Relaxed structures from a DFT study of N on O's site next to a vacancy of O in HfSiO4 (I41/amd)

They can include metastable forms, forms that only their symmetry keeps from distorting, and reference structures, such as a clean host or a free molecule. Many lattices were held, and may come from another functional. Learned potentials proposed many of the starting structures, and made any amorphous part.

A supercell with the defect (30 Hf, 1 N, 118 O and 30 Si atoms, charge -1), relaxed in r2SCAN:
179
Lattice="9.8718 3.2906 8.9562 3.2906 -9.8718 -8.9562 -3.2906 9.8718 -8.9562" pbc="T T T"
N 0.002 0.386 -16.896
Si 0.004 1.579 -15.732
O 1.227 -1.681 -15.239
O 1.21 1.633 -14.603
Hf 3.281 1.642 -14.187
O 3.291 -0.435 -13.768
O -0.001 3.724 -13.104
Si 3.293 -1.649 -12.688
Hf 0.003 1.642 -12.72
O 2.077 -4.945 -12.269
O 2.076 1.642 -12.278
O 4.507 1.645 -12.277
O 2.077 -1.649 -11.608
O 4.507 -1.645 -11.608
Si 3.293 -4.954 -11.188
Si 3.293 1.641 -11.2
Hf -0.004 4.935 -11.198
O 0.002 0.43 -10.787
O 6.57 0.43 -10.785
O 0.002 2.862 -10.786
O 6.571 2.862 -10.777
O 3.293 -6.164 -10.108
O 3.292 -3.727 -10.121
O 3.288 0.426 -10.118
O 3.286 2.858 -10.12
Hf 3.291 -8.283 -9.676
Hf 3.289 -1.655 -9.7
Si 0.001 1.646 -9.711
Si 6.574 1.642 -9.704
Hf 3.287 4.935 -9.704
O 1.214 -1.646 -9.286
O 5.364 -1.645 -9.287
O -1.214 4.939 -9.288
O 1.214 4.934 -9.287
O 5.351 4.938 -9.282
O 5.371 -4.935 -8.626
O 1.215 1.645 -8.628
O 5.355 1.642 -8.629
O 7.779 1.63 -8.623
O -1.199 8.208 -8.623
Hf 3.29 -4.961 -8.214
Si 6.58 -1.644 -8.207
Hf 3.289 1.642 -8.211
Si -0.001 4.934 -8.207
Si 6.579 4.941 -8.216
O 3.293 -6.993 -7.781
O 3.287 -2.865 -7.798
O 3.285 -0.434 -7.793
O 3.286 3.72 -7.796
O 3.287 6.151 -7.795
O 6.583 -2.861 -7.132
O 6.572 -0.432 -7.126
O -0.001 3.718 -7.129
O 6.579 3.724 -7.139
O 0.007 6.146 -7.126
O 6.582 6.154 -7.131
Hf 6.579 -4.938 -6.719
Si 3.284 -1.653 -6.716
Hf 0 1.64 -6.717
Hf 6.59 1.649 -6.723
Si 3.293 4.935 -6.717
Hf -0.01 8.226 -6.722
O 2.073 -4.929 -6.302
O 4.509 -4.928 -6.301
O 2.077 1.645 -6.304
O 4.508 1.648 -6.307
O 8.646 1.612 -6.283
O 2.074 8.227 -6.304
O 4.505 8.225 -6.302
O 4.5 -1.651 -5.639
O 8.654 -1.655 -5.632
O 2.069 -1.65 -5.635
O 2.079 4.933 -5.636
O 4.511 4.937 -5.641
O 8.668 4.924 -5.647
Si 3.29 -4.935 -5.228
Hf 6.572 -1.643 -5.221
Si 3.294 1.645 -5.227
Si 9.872 1.631 -5.224
Hf 0 4.931 -5.219
Hf 6.601 4.941 -5.231
Si 3.289 8.228 -5.226
O 6.578 -6.151 -4.813
O 6.581 -3.721 -4.81
O 0 0.44 -4.826
O 6.573 0.432 -4.806
O 0.002 2.859 -4.8
O 6.582 2.865 -4.812
O 0.009 7.004 -4.804
O 6.584 7.019 -4.803
O 3.286 -3.721 -4.147
O 9.872 -3.723 -4.147
O 3.301 0.431 -4.149
O 9.872 0.423 -4.134
O 9.873 2.849 -4.146
O 3.291 2.861 -4.149
O 3.291 7.013 -4.146
O 3.293 9.442 -4.147
Si 6.579 -4.937 -3.733
Hf 3.262 -1.644 -3.725
Hf 9.87 -1.647 -3.729
Si 0.001 1.636 -3.726
Si 6.582 1.65 -3.733
Hf 3.297 4.937 -3.734
Si 6.58 8.239 -3.725
O 1.204 -1.603 -3.302
O 5.36 -1.644 -3.318
O 7.791 -1.642 -3.317
O 1.218 4.928 -3.314
O 5.372 4.946 -3.32
O 7.802 4.945 -3.322
O 5.363 -4.937 -2.655
O 7.792 -4.936 -2.653
O 1.222 1.613 -2.66
O 7.798 1.649 -2.654
O 5.37 1.654 -2.651
O 5.364 8.241 -2.649
O 7.795 8.244 -2.648
Hf 9.872 -4.934 -2.239
Si 6.574 -1.643 -2.24
Hf 3.292 1.647 -2.239
Hf 9.873 1.647 -2.239
Si 6.587 4.957 -2.24
Hf 3.291 8.231 -2.239
O 3.299 -2.862 -1.829
O 9.859 -2.854 -1.832
O 3.298 -0.43 -1.821
O 9.87 -0.428 -1.82
O 3.305 3.729 -1.835
O 3.292 6.156 -1.825
O 6.578 -2.859 -1.161
O 6.581 -0.427 -1.161
O 6.587 3.734 -1.165
O 6.584 6.173 -1.163
O 6.58 10.374 -1.166
Si 3.296 -1.65 -0.748
Si 9.869 -1.645 -0.746
Hf 6.586 1.653 -0.747
Si 3.294 4.938 -0.75
Hf 6.58 8.283 -0.745
O 11.056 -4.903 -0.367
O 2.108 1.676 -0.368
O 4.523 1.646 -0.327
O 8.66 1.648 -0.331
O 4.502 8.234 -0.332
O 4.515 -1.648 0.329
O 8.654 -1.648 0.332
O 11.083 -1.646 0.332
O 4.508 4.936 0.329
O 8.66 4.937 0.328
Hf 6.581 -1.643 0.748
Si 3.294 1.647 0.74
Hf 6.584 4.944 0.738
Hf 6.581 11.535 0.746
Si 9.872 1.645 0.755
O 6.59 0.432 1.162
O 6.588 2.863 1.16
O 6.58 6.997 1.165
O 6.58 9.415 1.162
O 3.295 0.429 1.816
O 9.869 0.428 1.827
O 3.291 2.86 1.822
O 9.872 2.863 1.825
Hf 9.874 -1.639 2.242
Si 6.583 1.648 2.241
Si 6.579 8.211 2.243
O 5.364 4.935 2.651
O 7.796 4.936 2.652
O 5.365 1.645 3.313
O 7.799 1.647 3.321
O 7.795 8.217 3.324
Si 6.579 4.934 3.729
Hf 9.869 1.65 3.777
O 9.868 -0.427 4.147
O 6.571 3.721 4.807
Hf 6.603 1.65 5.229
O 8.663 1.688 5.653
O 8.651 4.903 6.296
Si 9.869 1.863 6.819
